Relaxed point defects in SGe2Te (P63mc)

Each is one defect in a periodic cell, named by the atoms that it adds and removes. Nearby atoms may have rearranged, and its site needn't be the most stable one. Unless it was free, the lattice is the bulk crystal's, which may come from another functional.

Te in place of one Ge atom (Ge27S14Te15, charge +1, atomic moments summing to 0.6 μB), loosely relaxed in r2SCAN+rVV10:
56
Lattice="7.6458 6.6215 0 -1.9115 9.9322 0 0 0 15.6486" pbc="T T T"
Ge 0.041 4.393 1.035
Ge 3.861 4.396 1.041
Ge 1.946 7.709 1.032
Ge 5.77 7.703 1.03
Ge 0.029 11.011 1.05
Ge 3.862 11.031 1.038
Ge 5.77 14.323 1.029
Ge 0.004 0.094 3.032
Ge 1.924 3.401 3.039
Ge 0.007 6.707 3.008
Ge 3.836 6.72 3.018
Ge 1.924 10.027 3.037
Ge 5.741 10.021 3.032
Ge 3.834 13.335 3.015
Te 0.022 2.284 4.597
Te 1.948 5.602 4.566
Te 5.752 5.584 4.57
Te 0.023 8.88 4.562
Te 3.853 8.895 4.588
Te 1.958 12.226 4.577
Te 5.764 12.216 4.568
S 0.491 10.767 7.555
S 0.099 4.833 7.744
S 3.795 4.319 7.824
S 5.399 7.425 7.795
S 1.937 7.7 7.808
S 3.949 11.01 7.799
S 5.666 14.375 7.791
Te -0.306 2.309 8.467
Ge 0.057 8.892 8.913
Ge 1.943 11.992 8.907
Ge 5.598 5.35 9.005
Ge 1.952 5.632 9.015
Ge 3.727 8.841 8.982
Ge 5.76 12.282 8.966
Ge 1.89 3.189 10.799
Ge 5.701 16.481 10.827
Ge 0.006 6.548 10.94
Ge 5.692 9.84 10.859
Ge 3.819 13.158 10.932
Ge 3.787 6.524 10.979
Ge 1.919 9.845 10.972
Te -0.033 4.303 12.388
Te 3.756 4.295 12.433
Te 5.73 7.669 12.437
Te -0.075 10.976 12.403
Te 5.7 14.288 12.434
Te 1.885 7.654 12.52
Te 3.78 10.989 12.492
S 0.015 2.222 15.549
S 1.926 5.534 15.538
S 5.724 5.529 15.53
S 0.001 8.849 15.538
S 3.827 8.866 15.543
S 5.746 12.173 15.528
S 1.922 12.161 15.557

Ge in place of one S atom (Ge29S13Te14, charge -2), relaxed in r2SCAN+rVV10:
56
Lattice="7.6458 6.6215 0 -1.9115 9.9322 0 0 0 15.6486" pbc="T T T"
Ge 5.858 7.718 0.941
Ge -0.021 11.04 0.937
Ge 0.067 4.295 0.964
Ge 3.905 4.391 1.039
Ge 3.859 11.004 1.038
Ge 1.961 7.685 1.073
Ge 5.788 14.283 1.066
Ge 0.024 0.106 2.934
Ge 1.9 3.412 2.934
Ge 3.888 6.749 2.904
Ge 5.768 10.042 2.922
Ge 1.854 10.053 2.901
Ge 0.042 6.688 2.979
Ge 3.841 13.326 3.018
Te 0.03 2.279 4.51
Te 1.968 5.577 4.529
Te 5.772 5.605 4.526
Te 0.045 8.902 4.531
Te 3.868 8.901 4.481
Te 1.931 12.193 4.533
Te 5.788 12.194 4.547
S -0.037 4.395 7.828
S 3.831 4.414 7.833
S 1.884 7.731 7.799
S 5.739 7.705 7.827
S 3.768 11.021 7.829
S 5.734 14.349 7.809
S -0.034 11.027 7.85
Ge 1.899 5.566 8.95
Ge -0.082 2.229 8.999
Ge 5.689 5.572 8.968
Ge -0.062 8.837 8.983
Ge 3.701 8.888 8.993
Ge 1.85 12.137 8.985
Ge 5.722 12.178 8.958
Ge -0.023 6.508 10.895
Ge 3.796 6.544 10.902
Ge 1.867 9.884 10.91
Ge 3.807 13.162 10.925
Ge 1.876 3.214 11.008
Ge 5.729 9.847 10.982
Ge 5.714 16.489 10.966
Te 1.864 7.672 12.431
Te 3.797 4.372 12.486
Te 5.665 7.648 12.52
Te 3.754 10.975 12.483
Te 5.716 14.273 12.471
Te -0.054 4.364 12.555
Te -0.062 10.96 12.572
Ge 0.025 2.195 15.167
S 5.776 5.479 15.542
S 1.983 5.575 15.546
S 1.956 12.161 15.538
S 0.034 8.772 15.556
S 3.77 8.844 15.55
S 5.705 12.182 15.551

Ge in place of one S atom (Ge29S13Te14, charge -1, atomic moments summing to 0.6 μB), relaxed in r2SCAN+rVV10:
56
Lattice="7.6458 6.6215 0 -1.9115 9.9322 0 0 0 15.6486" pbc="T T T"
Ge 0.064 4.317 0.947
Ge 5.837 7.696 0.929
Ge -0.021 11.042 0.951
Ge 3.88 4.372 1.06
Ge 1.959 7.698 1.076
Ge 3.873 11.002 1.061
Ge 5.783 14.299 1.062
Ge 3.901 6.762 2.934
Ge 1.852 10.048 2.935
Ge 0.031 0.098 2.97
Ge 1.904 3.416 2.982
Ge 0.055 6.665 2.994
Ge 5.767 10.039 2.977
Ge 3.847 13.329 3.04
Te 0.035 2.274 4.545
Te 5.764 5.607 4.55
Te 0.038 8.891 4.542
Te 3.855 8.91 4.518
Te 1.94 12.199 4.549
Te 1.978 5.59 4.55
Te 5.797 12.211 4.57
S -0.042 4.402 7.809
S 3.815 4.41 7.815
S 1.887 7.724 7.798
S 5.727 7.707 7.808
S -0.036 11.027 7.824
S 3.77 11.024 7.816
S 5.727 14.344 7.802
Ge 1.881 5.554 8.941
Ge -0.075 2.231 8.97
Ge 5.679 5.566 8.951
Ge -0.066 8.848 8.962
Ge 3.725 8.878 8.965
Ge 1.852 12.149 8.965
Ge 5.712 12.176 8.95
Ge -0.024 6.527 10.893
Ge 3.791 6.54 10.902
Ge 1.885 9.869 10.904
Ge 3.805 13.161 10.923
Ge 5.712 16.489 10.945
Ge 1.881 3.225 10.971
Ge 5.722 9.846 10.959
Te 1.864 7.674 12.438
Te -0.049 4.37 12.514
Te 3.795 4.364 12.477
Te 5.663 7.65 12.496
Te -0.043 10.959 12.52
Te 3.764 10.971 12.477
Te 5.712 14.285 12.466
Ge 0.024 2.191 15.163
S 5.745 5.466 15.545
S 5.715 12.176 15.55
S 1.949 5.575 15.55
S 0.059 8.806 15.554
S 3.795 8.82 15.558
S 1.973 12.145 15.55

Ge in place of one Te atom (Ge29S14Te13, charge -2), relaxed in r2SCAN+rVV10:
56
Lattice="7.6458 6.6215 0 -1.9115 9.9322 0 0 0 15.6486" pbc="T T T"
Ge -0.042 4.405 0.997
Ge 5.878 7.583 0.993
Ge 0.082 11.024 1.008
Ge 2.023 7.715 1.075
Ge 5.784 14.652 1.113
Ge 3.454 4.171 1.22
Ge 4.235 10.844 1.212
Ge 3.852 13.338 2.906
Ge 0.025 0.221 3.015
Ge 0.038 6.712 3
Ge 3.869 6.713 2.983
Ge 1.929 10.023 2.964
Ge 1.779 3.304 3.094
Ge 5.933 9.92 3.089
Ge 0.041 2.214 4.532
Te 1.958 5.572 4.539
Te 5.813 5.578 4.516
Te 0.063 8.914 4.534
Te 3.89 8.908 4.527
Te 1.949 12.217 4.495
Te 5.76 12.197 4.516
S -0.035 4.402 7.77
S 3.797 4.402 7.779
S 1.884 7.718 7.777
S 5.704 7.714 7.782
S -0.035 11.031 7.779
S 3.792 11.023 7.789
S 5.713 14.34 7.784
Ge -0.056 2.242 8.913
Ge 1.844 5.549 8.919
Ge 5.667 5.554 8.927
Ge -0.059 8.864 8.926
Ge 3.763 8.853 8.926
Ge 1.853 12.172 8.925
Ge 5.685 12.173 8.923
Ge 1.885 3.229 10.908
Ge -0.034 6.533 10.878
Ge 3.796 6.531 10.893
Ge 5.7 9.846 10.901
Ge 1.878 9.855 10.895
Ge 3.791 13.155 10.908
Ge 5.702 16.468 10.904
Te 1.855 7.663 12.441
Te -0.055 4.358 12.451
Te 3.78 4.358 12.472
Te 5.681 7.661 12.461
Te -0.051 10.971 12.466
Te 3.765 10.97 12.471
Te 5.697 14.276 12.458
S 6.01 5.619 15.41
S -0.005 2.218 15.519
S 3.878 8.804 15.544
S 0.108 8.88 15.528
S 5.776 12.049 15.539
S 1.709 12.226 15.51
S 1.875 5.55 15.558

Ge in place of one Te atom (Ge29S14Te13, charge -1, atomic moments summing to 0.7 μB), loosely relaxed in r2SCAN+rVV10:
56
Lattice="7.6458 6.6215 0 -1.9115 9.9322 0 0 0 15.6486" pbc="T T T"
Ge -0.013 4.423 1.041
Ge 5.854 7.612 1.015
Ge 0.053 11.006 1.036
Ge 1.99 7.708 1.08
Ge 5.757 14.593 1.114
Ge 3.459 4.153 1.247
Ge 4.209 10.863 1.234
Ge 3.839 13.342 2.91
Ge 0.026 6.722 3.018
Ge 3.862 6.717 2.997
Ge 1.926 10.029 2.979
Ge 0.019 0.228 3.063
Ge 1.78 3.315 3.13
Ge 5.914 9.92 3.112
Te 5.789 5.574 4.516
Te 0.044 8.925 4.546
Te 3.883 8.911 4.545
Te 1.958 12.219 4.518
Te 5.751 12.205 4.52
Ge 0.034 2.242 4.556
Te 1.952 5.578 4.555
S -0.032 4.4 7.744
S 3.803 4.402 7.754
S 1.89 7.717 7.761
S 5.71 7.708 7.755
S -0.026 11.031 7.755
S 3.797 11.024 7.76
S 5.718 14.338 7.759
Ge -0.054 2.237 8.889
Ge 1.851 5.546 8.896
Ge 5.678 5.549 8.903
Ge -0.056 8.863 8.902
Ge 3.767 8.856 8.904
Ge 1.859 12.171 8.902
Ge 5.686 12.167 8.901
Ge 1.896 3.231 10.888
Ge -0.028 6.54 10.866
Ge 3.803 6.53 10.871
Ge 1.885 9.849 10.882
Ge 5.707 9.846 10.88
Ge 3.796 13.156 10.887
Ge 5.713 16.468 10.883
Te -0.042 4.356 12.43
Te 1.873 7.649 12.426
Te 5.69 7.653 12.433
Te -0.045 10.975 12.441
Te 3.77 10.971 12.449
Te 5.692 14.282 12.439
Te 3.791 4.362 12.454
S 5.983 5.632 15.445
S 0.014 2.246 15.544
S 0.083 8.839 15.541
S 1.89 5.525 15.569
S 3.916 8.803 15.571
S 5.784 12.094 15.583
S 1.723 12.185 15.557
